Relaxed structures from a DFT study of Ag on W's site at the 1/2⟨111⟩ 71° mixed dislocation in W (Im-3m)

They can include metastable forms and reference structures, such as a clean host or a free molecule. Learned potentials proposed many of the starting structures, and made any amorphous part.

The defect in the dipole's cell (AgW608), relaxed in PBEsol with the first 420 atoms held:
609
Lattice="37.532 0 -0.4553 1.2473 31.2353 0.4388 0 0 8.1959" pbc="T T T"
W 36.922 8.81 -0.157
W 33.022 10.916 -0.154
W 36.726 13.341 -0.213
W 33.29 2.059 -0.055
W 29.279 4.149 -0.1
W 21.42 4.219 -0.142
W 37.208 4.397 -0.07
W 25.363 6.362 -0.116
W 33.159 6.452 -0.11
W 17.566 6.561 -0.118
W 29.231 8.595 -0.12
W 21.526 8.669 -0.101
W 25.385 10.83 -0.106
W 17.797 11.057 -0.054
W 29.192 13.066 -0.135
W 21.614 13.177 -0.065
W 37.399 0.061 0.01
W 13.908 8.953 -0.039
W 6.756 9.249 0.12
W 10.371 11.446 0.058
W 6.653 13.708 0.131
W 2.994 11.273 0.212
W 3.523 6.744 0.343
W 3.838 2.419 0.469
W 7.911 0.322 0.568
W 7.907 4.784 0.565
W 15.943 0.062 0.672
W 11.978 2.424 0.666
W 35.546 11.012 0.735
W 35.432 15.554 0.689
W 24.043 4.155 0.781
W 31.907 4.207 0.823
W 16.131 4.413 0.751
W 27.957 6.356 0.797
W 20.171 6.474 0.792
W 35.771 6.537 0.798
W 12.288 6.76 0.789
W 24.091 8.611 0.802
W 31.803 8.641 0.783
W 16.423 8.842 0.838
W 27.934 10.818 0.79
W 20.313 10.959 0.836
W 24.13 13.098 0.822
W 31.718 13.124 0.751
W 35.968 2.169 0.872
W 12.826 11.303 0.92
W 16.62 13.393 0.892
W 16.709 17.959 0.935
W 9.076 9.259 1.008
W 9.16 13.718 0.997
W 12.926 15.843 0.955
W 9.161 18.182 1.005
W 5.337 20.39 1.029
W 12.977 20.359 0.983
W 1.452 22.523 1.033
W 9.16 22.655 1.008
W 13.052 24.835 1.013
W 5.264 24.85 1.003
W 1.271 26.945 0.972
W 9.16 27.111 1.008
W 5.193 29.272 0.968
W 13.122 29.267 1.047
W 5.451 11.428 1.072
W 1.678 13.475 1.123
W 5.385 15.907 1.051
W 1.591 18.018 1.079
W 1.912 8.925 1.174
W 2.36 4.516 1.311
W 6.277 6.861 1.318
W 2.561 0.18 1.399
W 6.558 2.53 1.437
W 37.383 29.07 1.386
W 10.575 0.283 1.526
W 37.806 20.226 1.523
W 37.581 24.701 1.46
W 14.682 2.297 1.61
W 10.719 4.663 1.593
W 34.229 13.221 1.635
W 37.92 15.684 1.569
W 26.66 4.128 1.707
W 18.784 4.309 1.671
W 34.549 4.293 1.742
W 22.768 6.404 1.702
W 30.556 6.389 1.712
W 14.949 6.658 1.708
W 26.66 8.584 1.707
W 18.968 8.748 1.732
W 34.368 8.715 1.682
W 30.483 10.849 1.685
W 22.843 10.88 1.731
W 26.659 13.057 1.709
W 11.452 9.096 1.848
W 15.3 11.17 1.795
W 19.111 13.28 1.779
W 15.421 15.735 1.838
W 7.911 11.514 1.931
W 11.654 13.638 1.864
W 7.902 15.95 1.929
W 11.69 18.141 1.892
W 15.507 20.279 1.878
W 7.886 20.421 1.924
W 4.017 22.598 1.932
W 11.729 22.629 1.912
W 7.863 24.883 1.917
W 3.912 27.032 1.891
W 11.777 27.084 1.933
W 7.839 29.327 1.903
W 4.376 9.074 2.019
W 4.16 13.613 1.998
W 4.102 18.114 1.963
W 15.78 29.173 1.978
W 0.517 11.131 2.072
W 0.861 6.637 2.158
W 35.952 31.177 2.249
W 5.245 0.282 2.342
W 1.129 2.289 2.257
W 5.096 4.655 2.27
W 9.261 2.533 2.429
W 13.256 0.18 2.469
W 17.369 2.176 2.541
W 9.531 6.867 2.54
W 36.726 13.341 2.519
W 32.94 15.429 2.542
W 36.627 17.897 2.471
W 29.279 4.149 2.632
W 21.42 4.219 2.59
W 13.451 4.529 2.555
W 25.363 6.362 2.616
W 33.159 6.452 2.622
W 17.566 6.561 2.614
W 29.231 8.595 2.612
W 21.526 8.669 2.631
W 36.922 8.81 2.575
W 25.385 10.83 2.626
W 33.022 10.916 2.578
W 29.192 13.066 2.597
W 37.399 0.061 2.742
W 33.29 2.059 2.677
W 37.208 4.397 2.662
W 13.908 8.953 2.693
W 17.797 11.057 2.678
W 21.614 13.177 2.667
W 14.137 13.515 2.74
W 17.91 15.619 2.723
W 10.371 11.446 2.79
W 10.42 15.925 2.807
W 14.206 18.062 2.78
W 6.628 18.173 2.849
W 10.435 20.409 2.82
W 6.588 22.644 2.835
W 14.294 22.57 2.815
W 2.66 24.786 2.824
W 10.456 24.877 2.831
W 6.541 27.09 2.815
W 2.529 29.18 2.769
W 10.478 29.326 2.844
W 6.756 9.249 2.852
W 2.994 11.273 2.944
W 6.653 13.708 2.863
W 2.88 15.809 2.904
W 2.798 20.323 2.869
W 14.401 27.02 2.856
W 3.523 6.744 3.075
W 3.838 2.419 3.201
W 7.911 0.322 3.3
W 7.907 4.784 3.297
W 15.943 0.062 3.404
W 11.978 2.424 3.398
W 35.432 15.554 3.421
W 24.043 4.155 3.513
W 16.131 4.413 3.483
W 27.957 6.356 3.529
W 20.171 6.474 3.524
W 35.771 6.537 3.53
W 12.288 6.76 3.521
W 24.091 8.611 3.534
W 31.803 8.641 3.515
W 27.934 10.818 3.522
W 35.546 11.012 3.467
W 31.718 13.124 3.483
W 35.968 2.169 3.604
W 31.907 4.207 3.555
W 16.423 8.842 3.57
W 20.313 10.959 3.568
W 24.13 13.098 3.554
W 16.62 13.393 3.624
W 9.076 9.259 3.741
W 12.826 11.303 3.652
W 9.16 13.718 3.729
W 12.926 15.843 3.687
W 16.709 17.959 3.667
W 9.161 18.182 3.737
W 12.977 20.359 3.715
W 9.16 22.655 3.74
W 13.052 24.835 3.745
W 5.264 24.85 3.735
W 1.271 26.945 3.704
W 9.16 27.111 3.74
W 5.193 29.272 3.7
W 5.451 11.428 3.804
W 5.385 15.907 3.783
W 1.591 18.018 3.811
W 5.337 20.39 3.761
W 1.452 22.523 3.765
W 13.122 29.267 3.779
W 1.912 8.925 3.906
W 1.678 13.475 3.855
W 2.36 4.516 4.043
W 6.277 6.861 4.05
W 2.561 0.18 4.131
W 37.383 29.07 4.118
W 6.558 2.53 4.169
W 37.581 24.701 4.192
W 10.576 0.283 4.258
W 14.682 2.297 4.342
W 10.719 4.663 4.325
W 37.92 15.684 4.301
W 37.806 20.226 4.255
W 26.66 4.128 4.439
W 18.784 4.309 4.403
W 22.768 6.404 4.434
W 30.556 6.389 4.444
W 14.949 6.658 4.44
W 26.66 8.584 4.439
W 34.368 8.715 4.414
W 30.483 10.849 4.417
W 26.659 13.057 4.441
W 34.229 13.221 4.367
W 34.549 4.293 4.474
W 18.968 8.748 4.464
W 22.843 10.88 4.463
W 15.3 11.17 4.526
W 19.111 13.28 4.511
W 11.452 9.096 4.58
W 11.655 13.638 4.596
W 15.421 15.735 4.57
W 11.69 18.141 4.624
W 15.507 20.279 4.61
W 11.729 22.629 4.644
W 7.863 24.883 4.649
W 3.912 27.032 4.623
W 7.839 29.327 4.635
W 7.911 11.514 4.663
W 4.16 13.613 4.73
W 7.902 15.95 4.661
W 4.102 18.114 4.695
W 7.886 20.421 4.656
W 4.017 22.598 4.664
W 11.777 27.084 4.665
W 15.78 29.173 4.71
W 4.376 9.074 4.751
W 0.517 11.131 4.804
W 0.861 6.637 4.89
W 1.129 2.289 4.989
W 5.096 4.655 5.002
W 35.952 31.177 4.981
W 5.245 0.282 5.074
W 13.256 0.18 5.201
W 9.261 2.533 5.161
W 36.627 17.897 5.203
W 17.369 2.176 5.273
W 21.42 4.219 5.322
W 13.451 4.529 5.287
W 25.363 6.362 5.348
W 17.566 6.561 5.346
W 9.53 6.866 5.272
W 29.231 8.595 5.344
W 36.922 8.81 5.307
W 33.022 10.916 5.31
W 29.192 13.066 5.329
W 36.726 13.341 5.251
W 32.94 15.429 5.274
W 33.29 2.059 5.409
W 29.279 4.149 5.364
W 37.207 4.397 5.394
W 33.159 6.452 5.354
W 21.526 8.669 5.363
W 13.908 8.953 5.425
W 25.385 10.83 5.358
W 17.797 11.057 5.41
W 21.614 13.177 5.399
W 37.399 0.061 5.474
W 10.371 11.446 5.522
W 14.137 13.515 5.472
W 17.91 15.619 5.455
W 10.42 15.925 5.539
W 14.206 18.062 5.511
W 14.294 22.57 5.547
W 6.541 27.09 5.547
W 2.529 29.18 5.501
W 6.756 9.249 5.584
W 6.653 13.708 5.595
W 2.88 15.809 5.636
W 6.628 18.173 5.581
W 2.798 20.323 5.601
W 10.435 20.409 5.552
W 6.588 22.644 5.567
W 2.66 24.786 5.556
W 10.456 24.877 5.563
W 14.401 27.02 5.588
W 10.478 29.326 5.576
W 2.994 11.273 5.676
W 3.523 6.744 5.807
W 3.838 2.419 5.933
W 7.911 0.322 6.032
W 7.907 4.784 6.029
W 15.943 0.062 6.136
W 11.978 2.424 6.13
W 24.043 4.155 6.245
W 16.131 4.413 6.215
W 31.803 8.641 6.246
W 35.546 11.012 6.199
W 31.718 13.124 6.215
W 35.432 15.554 6.153
W 35.968 2.169 6.336
W 31.907 4.207 6.287
W 27.957 6.356 6.261
W 20.171 6.474 6.256
W 35.771 6.537 6.262
W 12.288 6.76 6.253
W 24.091 8.611 6.266
W 16.423 8.842 6.302
W 27.934 10.818 6.254
W 20.313 10.959 6.3
W 24.13 13.098 6.286
W 12.826 11.303 6.384
W 16.62 13.393 6.356
W 12.926 15.843 6.419
W 16.709 17.959 6.399
W 12.977 20.359 6.447
W 1.271 26.945 6.436
W 5.193 29.272 6.432
W 9.076 9.26 6.472
W 5.451 11.428 6.536
W 9.16 13.718 6.46
W 5.385 15.907 6.515
W 1.591 18.018 6.543
W 9.161 18.182 6.469
W 5.337 20.39 6.493
W 1.452 22.523 6.497
W 9.16 22.655 6.472
W 13.052 24.835 6.477
W 5.264 24.85 6.467
W 9.16 27.111 6.472
W 13.122 29.267 6.511
W 1.912 8.925 6.638
W 1.678 13.475 6.587
W 2.36 4.516 6.775
W 6.277 6.861 6.782
W 2.561 0.18 6.863
W 6.558 2.53 6.901
W 37.581 24.701 6.924
W 37.383 29.07 6.85
W 10.575 0.283 6.99
W 37.92 15.684 7.033
W 37.806 20.226 6.987
W 14.682 2.297 7.074
W 18.784 4.309 7.135
W 10.719 4.663 7.057
W 34.368 8.715 7.146
W 30.483 10.849 7.149
W 34.229 13.221 7.099
W 26.66 4.128 7.171
W 34.549 4.293 7.206
W 22.768 6.404 7.166
W 30.556 6.389 7.176
W 14.949 6.658 7.172
W 26.66 8.584 7.171
W 18.968 8.748 7.196
W 22.843 10.88 7.195
W 26.659 13.057 7.173
W 19.111 13.28 7.243
W 11.452 9.096 7.312
W 15.3 11.17 7.259
W 11.654 13.638 7.328
W 15.421 15.735 7.302
W 15.507 20.279 7.342
W 7.911 11.514 7.395
W 7.902 15.95 7.393
W 4.102 18.114 7.427
W 11.69 18.141 7.356
W 7.886 20.421 7.388
W 4.017 22.598 7.396
W 11.729 22.629 7.376
W 7.863 24.883 7.381
W 3.912 27.032 7.355
W 11.777 27.084 7.397
W 15.78 29.173 7.442
W 7.839 29.327 7.367
W 4.376 9.074 7.483
W 0.517 11.131 7.536
W 4.16 13.613 7.462
W 0.861 6.637 7.622
W 1.129 2.289 7.721
W 5.096 4.655 7.734
W 35.952 31.177 7.713
W 5.245 0.282 7.806
W 13.256 0.18 7.933
W 9.261 2.532 7.893
W 36.627 17.897 7.935
W 17.369 2.176 8.005
W 13.451 4.529 8.019
W 9.531 6.866 8.004
W 32.94 15.429 8.006
W 14.137 13.515 8.204
W 17.91 15.619 8.187
W 14.206 18.062 8.244
W 2.529 29.18 8.234
W 10.42 15.925 8.271
W 6.628 18.173 8.313
W 2.798 20.323 8.333
W 10.435 20.409 8.284
W 6.588 22.644 8.299
W 14.294 22.57 8.279
W 2.66 24.786 8.288
W 10.456 24.877 8.295
W 14.401 27.02 8.32
W 6.541 27.09 8.279
W 10.478 29.326 8.308
W 2.88 15.809 8.368
W 25.341 1.911 -0.127
Ag 26.758 24.368 0.241
W 22.378 26.696 0.165
W 22.571 31.051 0.25
W 26.569 28.692 0.297
W 30.58 30.964 0.374
W 30.755 26.599 0.451
W 34.697 28.953 0.458
W 35.301 20.107 0.64
W 34.966 24.602 0.555
W 20.043 2.062 0.737
W 31.657 17.631 0.713
W 31.43 22.17 0.679
W 27.979 1.913 0.813
W 27.919 15.29 0.783
W 24.163 17.595 0.846
W 27.898 19.737 0.78
W 20.399 15.501 0.875
W 20.513 20.063 0.919
W 24.349 22.144 0.854
W 16.849 22.491 0.981
W 20.863 24.576 1.013
W 17.038 26.931 1.044
W 25.107 26.547 1.148
W 21.146 28.935 1.107
W 25.25 30.945 1.192
W 29.283 28.722 1.292
W 33.263 31.064 1.317
W 29.62 24.378 1.417
W 33.471 26.728 1.404
W 33.904 22.314 1.533
W 34.14 17.765 1.589
W 30.36 19.821 1.635
W 22.7 1.968 1.669
W 30.628 1.97 1.748
W 30.435 15.334 1.661
W 26.66 17.523 1.711
W 26.724 21.997 1.705
W 22.894 15.393 1.757
W 19.198 17.843 1.821
W 22.989 19.936 1.79
W 19.389 22.393 1.876
W 23.511 24.468 1.932
W 15.649 24.766 1.923
W 19.691 26.825 1.967
W 19.881 31.175 2.044
W 23.852 28.8 2.053
W 27.932 26.456 2.161
W 27.912 30.913 2.152
W 36.149 26.842 2.33
W 31.992 28.83 2.251
W 36.43 22.427 2.414
W 32.319 24.498 2.37
W 32.82 19.97 2.497
W 25.342 1.91 2.605
W 25.401 15.313 2.637
W 29.165 17.535 2.578
W 25.44 19.786 2.647
W 29.049 22.007 2.582
W 21.68 17.718 2.702
W 18.019 20.181 2.768
W 21.894 22.276 2.756
W 18.251 24.678 2.833
W 22.369 26.7 2.902
W 18.455 29.062 2.907
W 26.226 24.375 2.951
W 26.573 28.695 3.03
W 22.571 31.05 2.982
W 30.581 30.965 3.108
W 30.746 26.596 3.184
W 34.697 28.953 3.19
W 34.965 24.601 3.288
W 31.658 17.631 3.445
W 35.301 20.108 3.372
W 31.435 22.173 3.414
W 27.979 1.914 3.544
W 20.043 2.062 3.469
W 27.919 15.291 3.515
W 27.902 19.73 3.506
W 20.399 15.501 3.607
W 24.162 17.595 3.576
W 20.512 20.062 3.648
W 24.347 22.139 3.589
W 16.849 22.491 3.714
W 20.866 24.577 3.743
W 17.037 26.931 3.777
W 21.144 28.938 3.841
W 25.098 26.567 3.877
W 25.247 30.949 3.924
W 29.269 28.707 4.014
W 33.264 31.064 4.049
W 29.592 24.383 4.141
W 33.473 26.727 4.136
W 34.14 17.765 4.321
W 33.906 22.313 4.266
W 22.701 1.968 4.401
W 30.435 15.334 4.394
W 26.661 17.52 4.444
W 30.361 19.822 4.368
W 26.72 21.946 4.421
W 30.627 1.97 4.48
W 22.893 15.393 4.488
W 22.984 19.923 4.519
W 19.198 17.843 4.553
W 19.385 22.395 4.608
W 23.513 24.469 4.674
W 15.649 24.766 4.656
W 19.69 26.823 4.7
W 23.856 28.794 4.793
W 19.881 31.174 4.776
W 27.927 26.44 4.89
W 27.914 30.914 4.885
W 31.994 28.833 4.98
W 36.43 22.427 5.146
W 32.313 24.498 5.104
W 36.149 26.842 5.062
W 32.821 19.969 5.23
W 25.342 1.909 5.337
W 29.165 17.537 5.31
W 29.045 22.014 5.319
W 25.4 15.313 5.369
W 21.679 17.716 5.435
W 25.437 19.78 5.38
W 18.02 20.181 5.5
W 21.892 22.273 5.48
W 26.271 24.299 5.605
W 18.25 24.678 5.565
W 22.377 26.702 5.634
W 18.455 29.062 5.639
W 22.57 31.052 5.713
W 26.564 28.702 5.753
W 30.583 30.968 5.835
W 30.76 26.597 5.909
W 34.697 28.953 5.921
W 34.966 24.601 6.019
W 35.301 20.108 6.104
W 31.435 22.173 6.144
W 20.043 2.063 6.201
W 27.919 15.29 6.247
W 31.658 17.632 6.177
W 27.901 19.73 6.243
W 27.98 1.915 6.277
W 20.398 15.501 6.339
W 24.163 17.594 6.31
W 24.328 22.114 6.315
W 20.511 20.06 6.381
W 16.849 22.491 6.446
W 20.873 24.578 6.478
W 17.036 26.931 6.508
W 25.145 26.523 6.625
W 21.147 28.936 6.573
W 29.285 28.727 6.743
W 25.248 30.947 6.657
W 33.265 31.065 6.781
W 29.592 24.397 6.865
W 33.474 26.727 6.869
W 33.906 22.314 6.998
W 22.701 1.967 7.133
W 30.435 15.335 7.126
W 34.14 17.765 7.053
W 30.358 19.824 7.099
W 30.627 1.97 7.213
W 22.893 15.392 7.221
W 26.658 17.523 7.178
W 26.682 21.975 7.15
W 19.198 17.842 7.285
W 22.981 19.919 7.253
W 19.39 22.394 7.34
W 23.524 24.457 7.395
W 15.649 24.766 7.388
W 19.694 26.824 7.431
W 23.856 28.798 7.519
W 19.881 31.174 7.508
W 28.02 26.555 7.593
W 27.911 30.916 7.617
W 31.995 28.831 7.713
W 32.316 24.497 7.833
W 36.149 26.842 7.794
W 36.43 22.427 7.879
W 29.165 17.536 8.042
W 32.819 19.97 7.961
W 29.035 22.006 8.041
W 25.401 15.313 8.101
W 25.441 19.794 8.111
W 21.681 17.717 8.169
W 18.02 20.18 8.232
W 21.896 22.273 8.216
W 18.253 24.678 8.295
W 18.455 29.062 8.371
